Relaxed crystal structures

Rb2CoF6 (I4/mmm), relaxed in r2SCAN:
{"group": "I4/mmm", "cell": {"a": 5.867, "c": 8.664}, "sites": [["Rb", "4d", 0, 0.5, 0.25], ["Co", "2a", 0, 0, 0], ["F", "4e", 0, 0, 0.2095], ["F", "8h", 0.2137, 0.2137, 0]]}

Ba2CoF6 (I4/mmm), relaxed in r2SCAN:
{"group": "I4/mmm", "cell": {"a": 4.134, "c": 15.85}, "sites": [["Ba", "4e", 0, 0, 0.35], ["Co", "2a", 0, 0, 0], ["F", "4c", 0, 0.5, 0], ["F", "4d", 0, 0.5, 0.25], ["F", "4e", 0, 0, 0.1216]]}

Ba2PdF6 (Cmce), relaxed in r2SCAN:
{"group": "Cmce", "cell": {"a": 15.311, "b": 6.514, "c": 5.955}, "sites": [["Ba", "8d", 0.3436, 0, 0], ["Pd", "4a", 0, 0, 0], ["F", "8d", 0.1285, 0, 0], ["F", "8e", 0.25, 0.2491, 0.25], ["F", "8f", 0, 0.2998, 0.0413]]}

BaSr2F6 (P-3m1), relaxed in r2SCAN:
{"group": "P-3m1", "cell": {"a": 4.194, "c": 10.265}, "sites": [["Ba", "1a", 0, 0, 0], ["Sr", "2d", "1/3", "2/3", 0.3407], ["F", "2c", 0, 0, 0.2634], ["F", "2d", "1/3", "2/3", 0.097], ["F", "2d", "1/3", "2/3", 0.5822]]}

BaPb2F6 (P-3m1), relaxed in r2SCAN:
{"group": "P-3m1", "cell": {"a": 4.261, "c": 10.368}, "sites": [["Ba", "1a", 0, 0, 0], ["Pb", "2d", "1/3", "2/3", 0.3389], ["F", "2c", 0, 0, 0.2611], ["F", "2d", "1/3", "2/3", 0.0913], ["F", "2d", "1/3", "2/3", 0.5817]]}

BaPb2F6 (I4/mmm), relaxed in r2SCAN:
{"group": "I4/mmm", "cell": {"a": 4.25, "c": 18.031}, "sites": [["Ba", "2a", 0, 0, 0], ["Pb", "4e", 0, 0, 0.3308], ["F", "8g", 0, 0.5, 0.088], ["F", "4d", 0, 0.5, 0.25]]}
